Relaxed surfaces of TiAlGaO5 (Amm2)

Miller indices refer to the conventional cell with roughly a = 9.8 Å, b = 3.6 Å, c = 9.6 Å. A slab's termination, or an adsorbate's site, needn't be the most stable one. Unless it was free, the lattice is the bulk crystal's, which may come from another functional.

A (101) slab (6 Al, 6 Ga, 30 O and 6 Ti atoms), relaxed in r2SCAN with the first 18 atoms held:
48
Lattice="3.611 0 0 0 13.7199 0 0 0 25.0894" pbc="T T F"
O 1.805 1.462 10.779
O 1.805 8.422 10.882
Ti 0 1.974 11.305
O 0 3.822 11.382
Al 1.805 13.173 11.39
O 0 13.577 11.591
O 1.805 11.329 11.965
Al 0 5.467 12.215
O 0 7.452 12.484
O 1.805 5.658 12.624
Ga 1.805 7.758 12.95
O 0 2.005 13.154
O 1.805 13.392 13.381
Ga 0 0.13 13.699
O 1.805 9.432 13.815
Ti 1.805 11.262 13.794
O 0 4.806 14.208
O 0 11.766 14.31
O 0 11.914 7.527
O 1.805 0.596 7.843
Ti 1.805 12.544 7.97
O 1.805 10.277 8.136
Al 0 10.047 8.19
O 0 8.22 8.48
Al 1.805 2.027 8.907
O 1.805 3.924 8.891
O 0 2.227 9.219
Ga 0 4.324 9.496
O 1.805 12.419 9.759
O 0 10.178 10.039
Ti 0 7.883 10.193
O 0 6.035 10.283
Ga 1.805 10.449 10.345
Al 0 2.818 14.763
Ti 1.805 5.365 14.852
O 1.805 7.22 14.902
O 1.805 3.089 14.984
O 0 0.934 15.382
Al 1.805 8.91 15.602
O 1.805 10.855 15.922
O 0 9.152 16.176
Ga 0 11.129 16.335
O 1.805 5.136 16.607
O 0 2.949 16.897
Ga 1.805 3.303 16.946
Ti 0 0.733 17.176
O 0 12.68 17.317
O 1.805 1.301 17.673

A (010) slab (12 Al, 12 Ga, 60 O and 12 Ti atoms), relaxed in r2SCAN:
96
Lattice="9.5793 0 0 0 9.8221 0 0 0 23.7274" pbc="T T F"
O 9.144 1.322 7.179
O 0.333 3.627 7.171
O 0.333 6.195 7.171
O 9.144 8.5 7.179
O 6.804 1.751 7.275
O 2.778 3.233 7.325
O 2.778 6.589 7.325
O 6.804 8.071 7.275
O 2.148 0 7.375
Ti 7.758 0 7.417
Ga 1.324 1.885 7.409
Ti 1.77 4.911 7.438
O 7.414 4.911 7.366
Ga 1.324 7.937 7.409
Al 8.235 3.043 7.473
Al 8.235 6.779 7.473
O 5.157 3.637 9.037
Ti 6.532 4.911 9.023
O 5.157 6.186 9.037
Ti 2.991 0 9.06
O 4.286 1.328 9.053
Ga 6.079 1.931 9.063
Al 3.406 3.024 9.133
Al 3.406 6.798 9.133
Ga 6.079 7.891 9.063
O 4.286 8.494 9.053
O 7.191 0 9.163
O 1.833 1.829 9.209
O 7.794 3.165 9.196
O 2.391 4.911 9.188
O 7.794 6.657 9.196
O 1.833 7.993 9.209
O 2.303 0 10.943
O 6.601 1.795 10.921
O 7.216 4.911 10.921
O 6.601 8.027 10.921
Ti 7.816 0 11.015
O 9.073 1.326 10.997
Ga 1.282 1.908 11.004
Al 8.198 3.043 10.982
O 3 3.207 10.96
O 0.366 3.638 10.986
Ti 1.701 4.911 11.033
O 0.366 6.184 10.986
O 3 6.615 10.96
Al 8.198 6.779 10.982
Ga 1.282 7.914 11.004
O 9.073 8.497 10.997
Ti 3.027 0 12.713
O 4.283 1.326 12.73
Ga 6.071 1.908 12.724
Al 3.409 3.043 12.745
O 5.156 3.638 12.742
Ti 6.49 4.911 12.694
O 5.156 6.184 12.742
Al 3.409 6.779 12.745
Ga 6.071 7.914 12.724
O 4.283 8.497 12.73
O 7.093 0 12.785
O 1.812 1.795 12.807
O 7.79 3.207 12.768
O 2.427 4.911 12.806
O 7.79 6.615 12.768
O 1.812 8.027 12.807
O 6.623 1.829 14.519
O 3.005 3.165 14.532
O 7.181 4.911 14.54
O 3.005 6.657 14.532
O 6.623 7.993 14.519
O 2.401 0 14.565
Al 8.196 3.024 14.595
Al 8.196 6.798 14.595
Ti 7.78 0 14.667
O 9.076 1.328 14.674
Ga 1.29 1.931 14.665
O 0.368 3.637 14.69
Ti 1.742 4.911 14.705
O 0.368 6.186 14.69
Ga 1.29 7.891 14.665
O 9.076 8.494 14.674
Ti 2.968 0 16.311
Ga 6.114 1.885 16.318
Al 3.445 3.043 16.254
Ti 6.56 4.911 16.29
Al 3.445 6.779 16.254
Ga 6.114 7.937 16.318
O 6.938 0 16.352
O 7.567 3.233 16.402
O 2.624 4.911 16.361
O 7.567 6.589 16.402
O 4.354 1.322 16.549
O 2.014 1.751 16.452
O 2.014 8.071 16.452
O 4.354 8.5 16.549
O 5.123 3.627 16.556
O 5.123 6.195 16.556

A (304) slab (12 Al, 12 Ga, 60 O and 12 Ti atoms), relaxed in r2SCAN with the first 43 atoms held:
96
Lattice="3.611 0 0 1.8055 24.3385 0 0 0 27.3798" pbc="T T F"
O 3.611 4.881 11.478
Al 3.611 22.509 11.537
O 3.611 8.862 11.607
Ti 3.611 6.695 11.715
O 1.805 11.204 11.711
O 3.611 14.895 11.7
Ti 3.611 0.678 11.808
O 1.805 16.69 11.815
O 3.611 20.602 11.848
O 1.805 22.88 11.794
Ga 1.805 9.271 11.986
O 3.611 2.497 12.145
O 1.805 7.121 12.298
Ga 3.611 16.928 12.319
O 1.805 13.828 13.149
Al 3.611 4.008 13.202
O 3.611 18.464 13.411
Al 1.805 11.753 13.47
O 3.611 22.445 13.54
O 3.611 0.448 13.644
O 1.805 4.139 13.633
Ti 3.611 20.278 13.648
O 3.611 5.935 13.748
O 3.611 12.125 13.727
Ti 3.611 14.262 13.741
O 1.805 9.846 13.781
Ga 1.805 22.854 13.919
O 3.611 16.08 14.078
O 1.805 20.704 14.231
Ga 1.805 6.173 14.252
O 3.611 3.073 15.082
Al 3.611 17.591 15.135
O 1.805 7.708 15.344
Al 3.611 0.998 15.403
O 1.805 11.69 15.473
Ti 1.805 9.523 15.581
O 3.611 14.032 15.577
O 1.805 17.722 15.566
O 1.805 1.369 15.659
Ti 1.805 3.506 15.674
O 3.611 19.518 15.681
O 1.805 23.43 15.713
Ga 3.611 12.099 15.852
O 1.805 21.925 7.511
O 3.611 14.038 7.763
O 1.805 18.119 7.829
Al 1.805 19.981 7.837
O 3.611 20.217 7.796
Ti 3.611 22.449 8.049
O 3.611 24.218 8.199
Ga 1.805 14.262 8.284
O 3.611 10.91 9.433
Al 1.805 1.125 9.466
O 1.805 15.72 9.464
Ti 1.805 17.576 9.474
O 1.805 3.006 9.738
O 1.805 19.817 9.687
O 3.611 1.269 9.805
Al 3.611 8.88 9.785
O 1.805 9.233 9.754
O 3.611 22.031 9.804
Ti 1.805 11.435 9.931
O 3.611 7.082 9.959
O 1.805 13.251 10.013
Ga 3.611 20.027 10.088
O 3.611 17.992 10.175
Ga 3.611 3.327 10.387
O 1.805 0.246 11.231
Al 1.805 14.867 11.155
O 1.805 5.352 16.043
O 3.611 9.933 16.156
Ga 1.805 19.657 16.266
Al 1.805 6.898 17.02
O 3.611 16.502 17.151
Al 3.611 14.535 17.303
O 3.611 0.944 17.48
O 1.805 3.191 17.464
O 1.805 21.304 17.478
Ti 1.805 23.117 17.481
Ga 1.805 1.371 17.628
O 3.611 7.052 17.623
O 1.805 8.783 17.618
O 3.611 12.617 17.648
O 1.805 14.744 17.627
Ti 1.805 16.953 17.82
O 1.805 18.799 17.989
O 3.611 23.597 18.037
Ga 3.611 8.975 18.07
Al 1.805 20.247 19.055
O 3.611 10.351 19.274
Ti 3.611 12.123 19.396
O 1.805 16.548 19.52
O 3.611 20.41 19.492
O 3.611 14.33 19.562
Ga 1.805 14.666 19.603
O 1.805 12.579 19.969

A (011) slab (8 Al, 8 Ga, 40 O and 8 Ti atoms), relaxed in r2SCAN with the first 28 atoms held:
64
Lattice="5.1187 0 0 0 9.8221 0 0 0 26.9327" pbc="T T F"
O 0.413 0 10.97
Ti 0.965 4.911 11.178
Ga 1.365 1.919 11.329
Ga 1.365 7.903 11.329
O 2.224 3.642 11.653
O 2.224 6.18 11.653
O 3.038 1.324 11.959
O 3.038 8.498 11.959
Al 3.857 3.047 12.268
Al 3.857 6.776 12.268
Ti 4.219 0 12.404
O 4.76 4.911 12.609
O 0.216 1.813 12.825
O 0.216 8.009 12.825
O 3.619 3.195 14.108
O 3.619 6.627 14.108
O 4.258 0 14.349
Ti 4.81 4.911 14.557
Ga 0.091 1.919 14.708
Ga 0.091 7.903 14.708
O 0.951 3.642 15.032
O 0.951 6.18 15.032
O 1.764 1.324 15.338
O 1.764 8.498 15.338
Al 2.583 3.047 15.647
Al 2.583 6.776 15.647
Ti 2.945 0 15.783
O 3.486 4.911 15.987
O 1.343 3.224 7.372
O 1.343 6.598 7.372
O 1.935 0 7.709
Ti 2.242 4.911 7.838
Ga 2.676 1.906 8.012
Ga 2.676 7.916 8.012
O 3.646 3.645 8.169
O 3.646 6.177 8.169
O 4.423 1.334 8.414
O 4.423 8.488 8.414
Al 0.101 3.039 8.833
Al 0.101 6.784 8.833
Ti 0.503 0 8.943
O 1.003 4.911 9.241
O 1.511 1.829 9.473
O 1.511 7.994 9.473
O 4.897 3.206 10.702
O 4.897 6.616 10.702
O 4.059 1.801 16.243
O 4.059 8.021 16.243
O 2.311 3.166 17.446
O 2.311 6.656 17.446
O 2.875 0 17.72
Ti 3.4 4.911 18.031
Ga 3.822 1.905 18.171
Ga 3.822 7.917 18.171
O 4.678 3.622 18.563
O 4.678 6.2 18.563
O 0.351 1.304 18.79
O 0.351 8.518 18.79
Al 1.258 3.024 18.877
Al 1.258 6.798 18.877
Ti 1.695 0 19.144
O 1.969 4.911 19.251
O 2.525 1.764 19.612
O 2.525 8.058 19.612
